Relaxed surfaces of W2Ge3Si (P-4m2)

Miller indices refer to the conventional cell with roughly a = 3.5 Å, c = 7.6 Å. A slab's termination, or an adsorbate's site, needn't be the most stable one. Unless it was free, the lattice is the bulk crystal's, which may come from another functional.

A (001) slab with H added as an adsorbate (Ge24HSi8W16), relaxed in r2SCAN with the first 24 atoms held:
49
Lattice="6.93 0 0 0 6.93 0 0 0 28.5483" pbc="T T F"
Ge 0 1.733 6.233
Ge 3.465 1.733 6.233
Ge 0 5.198 6.233
Ge 3.465 5.198 6.233
W 1.733 0 7.272
W 5.198 0 7.272
W 1.733 3.465 7.272
W 5.198 3.465 7.272
Si 0 0 9.172
Si 3.465 0 9.172
Ge 1.733 1.733 9.183
Ge 5.198 1.733 9.183
Si 0 3.465 9.172
Si 3.465 3.465 9.172
Ge 1.733 5.198 9.183
Ge 5.198 5.198 9.183
W 0 1.733 11.1
W 3.465 1.733 11.1
W 0 5.198 11.1
W 3.465 5.198 11.1
Ge 1.733 0 12.23
Ge 5.198 0 12.23
Ge 1.733 3.465 12.23
Ge 5.198 3.465 12.23
Ge 0.002 1.731 13.818
Ge 3.464 1.731 13.818
Ge 0.002 5.198 13.818
Ge 3.463 5.198 13.818
W 1.732 0 14.948
W 5.198 0 14.943
W 1.733 3.465 14.946
W 5.197 3.465 14.946
Si 3.468 0 16.873
Si 6.927 0 16.873
Ge 1.732 1.733 16.867
Ge 5.197 1.732 16.856
Si 0.002 3.465 16.868
Si 3.463 3.465 16.868
Ge 1.732 5.197 16.867
Ge 5.197 5.198 16.856
W 3.482 1.749 18.772
W 6.913 1.749 18.772
W 3.482 5.181 18.772
W 6.913 5.181 18.772
Ge 5.197 0 19.755
Ge 1.732 3.465 19.757
Ge 1.732 0 19.878
Ge 5.197 3.465 19.958
H 1.732 0 21.414

A (001) slab with H added as an adsorbate (Ge24HSi8W16), relaxed in r2SCAN with the first 24 atoms held:
49
Lattice="6.93 0 0 0 6.93 0 0 0 28.5483" pbc="T T F"
Ge 0 1.733 6.233
Ge 3.465 1.733 6.233
Ge 0 5.198 6.233
Ge 3.465 5.198 6.233
W 1.733 0 7.272
W 5.198 0 7.272
W 1.733 3.465 7.272
W 5.198 3.465 7.272
Si 0 0 9.172
Si 3.465 0 9.172
Ge 1.733 1.733 9.183
Ge 5.198 1.733 9.183
Si 0 3.465 9.172
Si 3.465 3.465 9.172
Ge 1.733 5.198 9.183
Ge 5.198 5.198 9.183
W 0 1.733 11.1
W 3.465 1.733 11.1
W 0 5.198 11.1
W 3.465 5.198 11.1
Ge 1.733 0 12.23
Ge 5.198 0 12.23
Ge 1.733 3.465 12.23
Ge 5.198 3.465 12.23
Ge 0 1.733 13.817
Ge 3.465 1.733 13.814
Ge 0 5.198 13.813
Ge 3.465 5.198 13.817
W 1.732 0.002 14.944
W 5.198 0.002 14.944
W 1.732 3.463 14.944
W 5.198 3.463 14.944
Ge 1.734 1.733 16.86
Ge 5.196 1.733 16.86
Si 0 3.467 16.863
Si 3.465 3.467 16.869
Ge 1.729 5.198 16.858
Ge 5.201 5.198 16.858
Si 0 6.928 16.863
Si 3.465 6.928 16.869
W 3.465 5.198 18.741
W 0 1.733 18.801
W 3.465 1.733 18.809
W 0 5.198 18.806
Ge 1.743 3.476 19.802
Ge 5.187 3.476 19.802
Ge 1.743 6.919 19.802
Ge 5.187 6.919 19.802
H 0 1.733 20.544

A (001) slab with Cl added as an adsorbate (ClGe24Si8W16), relaxed in r2SCAN with the first 24 atoms held:
49
Lattice="6.93 0 0 0 6.93 0 0 0 28.5483" pbc="T T F"
Ge 0 1.733 6.233
Ge 3.465 1.733 6.233
Ge 0 5.198 6.233
Ge 3.465 5.198 6.233
W 1.733 0 7.272
W 5.198 0 7.272
W 1.733 3.465 7.272
W 5.198 3.465 7.272
Si 0 0 9.172
Si 3.465 0 9.172
Ge 1.733 1.733 9.183
Ge 5.198 1.733 9.183
Si 0 3.465 9.172
Si 3.465 3.465 9.172
Ge 1.733 5.198 9.183
Ge 5.198 5.198 9.183
W 0 1.733 11.1
W 3.465 1.733 11.1
W 0 5.198 11.1
W 3.465 5.198 11.1
Ge 1.733 0 12.23
Ge 5.198 0 12.23
Ge 1.733 3.465 12.23
Ge 5.198 3.465 12.23
Ge 0.002 1.731 13.818
Ge 3.464 1.731 13.818
Ge 0.003 5.198 13.818
Ge 3.463 5.198 13.818
W 1.733 0 14.949
W 1.733 3.464 14.947
W 5.198 3.465 14.946
W 5.198 6.929 14.943
Si 3.469 -0.001 16.876
Si 6.927 -0.001 16.876
Ge 1.733 1.733 16.87
Ge 5.198 1.731 16.855
Si 0.002 3.464 16.869
Si 3.464 3.464 16.869
Ge 1.733 5.196 16.869
Ge 5.198 5.198 16.855
W 3.487 1.753 18.771
W 6.909 1.753 18.771
W 3.486 5.176 18.771
W 6.91 5.176 18.771
Ge 1.733 0 19.832
Ge 1.733 3.464 19.774
Ge 5.198 6.929 19.771
Ge 5.198 3.465 19.968
Cl 1.733 0 22.026

A (001) slab with Cl added as an adsorbate (ClGe24Si8W16), relaxed in r2SCAN with the first 24 atoms held:
49
Lattice="6.93 0 0 0 6.93 0 0 0 28.5483" pbc="T T F"
Ge 0 1.733 6.233
Ge 3.465 1.733 6.233
Ge 0 5.198 6.233
Ge 3.465 5.198 6.233
W 1.733 0 7.272
W 5.198 0 7.272
W 1.733 3.465 7.272
W 5.198 3.465 7.272
Si 0 0 9.172
Si 3.465 0 9.172
Ge 1.733 1.733 9.183
Ge 5.198 1.733 9.183
Si 0 3.465 9.172
Si 3.465 3.465 9.172
Ge 1.733 5.198 9.183
Ge 5.198 5.198 9.183
W 0 1.733 11.1
W 3.465 1.733 11.1
W 0 5.198 11.1
W 3.465 5.198 11.1
Ge 1.733 0 12.23
Ge 5.198 0 12.23
Ge 1.733 3.465 12.23
Ge 5.198 3.465 12.23
Ge 0.001 1.733 13.816
Ge 3.467 1.733 13.817
Ge 0.002 5.198 13.817
Ge 3.466 5.198 13.82
W 1.732 0.003 14.945
W 5.202 0.002 14.945
W 1.732 3.462 14.945
W 5.202 3.463 14.945
Si 0.002 0.006 16.87
Ge 1.733 1.733 16.864
Ge 5.201 1.733 16.863
Si 0.002 3.459 16.87
Si 3.467 3.466 16.874
Ge 1.729 5.198 16.861
Ge 5.205 5.198 16.861
Si 3.467 6.929 16.874
W 3.467 5.198 18.734
W 0.001 1.733 18.789
W 3.467 1.733 18.801
W 0.002 5.198 18.8
Ge 1.755 3.485 19.814
Ge 5.178 3.487 19.815
Ge 1.755 6.91 19.814
Ge 5.178 6.909 19.815
Cl 6.924 1.733 21.375
